Relaxed structures: In0.4375Ga0.5625As/In0.25Al0.4375Ga0.3125As on In0.375Al0.625As(001)

Each layer is strained to the substrate's lattice, and an alloy is one quasirandom cell.

Bulk In0.25Al0.4375Ga0.3125As, strained in its (001) plane (7 Al, 16 As, 5 Ga and 4 In atoms), relaxed in r2SCAN+rVV10:
32
Lattice="8.235 0 0 0 8.235 0 0 0 11.4128" pbc="T T T"
Ga 4.173 0.013 0.737
Al 8.194 0.013 0.738
Ga 4.167 4.103 0.74
Ga 8.187 4.101 0.743
As 2.053 0.091 2.031
As 2.059 4.03 2.061
As 6.176 4.117 2.194
As 6.196 8.233 2.166
Ga 2.043 2.044 3.528
Al 6.188 2.042 3.542
In 2.036 6.192 3.546
Al 6.19 6.192 3.549
As 4.126 1.964 4.882
As 8.218 2.056 4.965
As 4.223 6.275 4.971
As 8.118 6.174 5.057
Al 4.163 0.022 6.393
Al 8.19 0.017 6.394
In 4.169 4.096 6.394
Al 8.182 4.097 6.395
As 2.061 0 7.668
As 1.96 4.117 7.754
As 6.178 0.014 7.869
As 6.273 4.11 7.954
In 2.043 2.038 9.295
Ga 6.191 2.048 9.303
In 2.045 6.197 9.298
Al 6.194 6.192 9.308
As 8.131 2.046 10.785
As 4.219 2.058 10.758
As 4.21 6.176 10.779
As 8.142 6.186 10.808

A superlattice of the two layers (10 Al, 48 As, 23 Ga and 15 In atoms), relaxed in r2SCAN:
96
Lattice="8.235 0 0 0 8.235 0 0 0 34.6945" pbc="T T T"
Ga 4.149 0.005 0.784
In 8.211 0.014 0.765
Ga 4.148 4.115 0.751
In 8.21 4.102 0.76
As 2.168 4.196 2.181
As 2.151 8.157 2.215
As 6.089 0.027 2.312
As 6.069 4.091 2.278
Ga 2.114 6.16 3.644
Ga 6.128 6.161 3.649
In 2.108 2.076 3.708
Ga 6.119 2.076 3.708
As 0.001 6.094 4.972
As 8.125 2.154 5.111
As 4.123 6.174 5.103
As 4.223 2.055 5.245
Ga 4.145 4.156 6.543
Ga 8.192 4.166 6.522
In 8.202 8.199 6.547
Ga 4.158 8.191 6.55
As 2.062 4.123 7.86
As 2.172 0.001 7.955
As 6.157 4.225 7.977
As 6.069 8.132 8.071
In 2.132 2.088 9.514
In 6.12 2.084 9.52
In 2.12 6.152 9.51
Ga 6.119 6.155 9.508
As 8.131 6.172 10.88
As 0.01 2.059 11.009
As 4.227 6.153 11.097
As 4.127 2.072 11.228
In 8.198 4.161 12.529
Ga 4.16 8.188 12.546
In 8.2 8.187 12.523
Ga 4.16 4.156 12.569
As 2.15 4.236 13.968
As 2.153 8.111 13.964
As 6.089 4.129 14.088
As 6.087 8.22 14.082
In 2.089 2.059 15.415
Ga 6.128 2.06 15.446
Ga 2.101 6.171 15.466
Ga 6.139 6.172 15.491
As 0.008 6.17 16.834
As 4.206 2.06 16.948
As 8.132 2.062 16.858
As 4.113 6.172 16.922
Al 8.208 0.005 18.215
Ga 8.203 4.11 18.249
Ga 4.147 0.002 18.301
Ga 4.144 4.112 18.313
As 2.026 0.091 19.582
As 2.04 4.028 19.625
As 6.19 4.131 19.716
As 6.214 8.216 19.672
Ga 2.028 2.04 21.085
Al 6.195 2.037 21.056
In 2.02 6.194 21.103
Al 6.197 6.193 21.088
As 4.134 1.961 22.416
As 8.203 2.055 22.516
As 4.224 6.276 22.511
As 8.109 6.174 22.617
Al 4.167 0.022 23.941
Al 8.185 0.018 23.948
In 4.173 4.094 23.944
Al 8.178 4.095 23.95
As 2.058 0.002 25.218
As 1.956 4.116 25.309
As 6.18 0.013 25.426
As 6.277 4.11 25.516
In 2.031 2.035 26.856
Ga 6.197 2.043 26.867
In 2.033 6.2 26.859
Al 6.2 6.195 26.872
As 4.217 2.056 28.301
As 4.21 6.179 28.325
As 8.127 2.036 28.374
As 8.137 6.197 28.4
Ga 4.171 0.016 29.697
Ga 4.168 4.101 29.689
Ga 8.182 4.099 29.744
Al 8.185 0.015 29.777
As 2.091 0.092 31.032
As 2.086 4.03 31.028
As 6.145 0.006 31.185
As 6.143 4.111 31.178
Ga 2.115 2.059 32.514
In 2.111 6.179 32.532
Al 6.132 6.178 32.545
Al 6.139 2.057 32.568
As 0.019 2.057 33.834
As 8.134 6.177 33.904
As 4.116 2.056 34.026
As 4.227 6.183 34.089
